Monoclinic Ge3S2I2 from first principles

The starting structure is a guess, made by putting other elements into a known structure and scaling its cell.

We optimised the atoms and lattice with plane-wave r2SCAN+rVV10 in our DFT code, keeping the symmetry. We then ran the hybrid HSE06 (our DFT code) and the hybrid HISS+SOC (our DFT code) on the result. For comparison we relaxed it with rVV10 (our DFT code).

Computing times, on virtual CPUs of a shared AMD EPYC server
Method | k-points | One run
r2SCAN+rVV10 (our DFT code) | 7×7×4 | 90 s on 1 CPU
r2SCAN+rVV10 (VASP) | 7×7×4 | not given
rVV10 (our DFT code) | 7×7×4 | 50 s on 1 CPU
r2SCAN (VASP) | 7×7×4 | not given
HSE06 (our DFT code) | 4×4×2 | 67 s on 1 CPU
HISS+SOC (our DFT code) | 4×4×2 | 4.3 min on 4 CPUs
One run is the wall time to compute the 7-atom cell from scratch, at fixed geometry with those k-points, plus any analysis of its bands, orbitals and charges, which differs between methods. Semilocal runs correct the energies, forces and stresses of HSE06 (our DFT code) and HISS+SOC (our DFT code) for a coarse k-mesh, and a single run's time leaves them out.

The formation energy's elemental references include the I2 molecule and the S8 molecule. HISS is a doubly range-separated hybrid on PBE, with exact exchange only at middle range. The HSE06 k-mesh is coarse, which can put its gap about 0.05 eV off.

{"space_group": "C2/m (No. 12)", "abc_angstrom": [12.554, 3.974, 7.888], "angles": [90, 99.5, 90], "sites": [["S", "4i", 0.3662, 0, 0.0702], ["Ge", "2a", 0, 0, 0], ["Ge", "4i", 0.7541, 0, 0.1987], ["I", "4i", 0.1152, 0, 0.3554]]}

Band gap (eV): r2SCAN+rVV10 gives 0.98, HSE06 gives 1.32, rVV10 gives 1.06, HISS+SOC gives 1.54
Formation energy (eV/atom): r2SCAN+rVV10 gives −0.368, rVV10 gives −0.511
Volume per atom (Å³): r2SCAN+rVV10 gives 27.73, rVV10 gives 28.68
Harmonic-mean electron mass (m_e): r2SCAN+rVV10 gives 0.202, HSE06 gives 0.207, HISS+SOC gives 0.215
Harmonic-mean hole mass (m_e): r2SCAN+rVV10 gives 0.16, HSE06 gives 0.18, rVV10 gives 0.26, HISS+SOC gives 0.18
Highest TO phonon at Γ (cm⁻¹): rVV10 gives 248

In r2SCAN+rVV10 the gap is indirect; the valence edge is mainly S p and Ge s; the conduction edge is mainly Ge p.

At 0 K, rVV10 finds it unstable, with imaginary vibration at the zone centre (down to 83i cm⁻¹).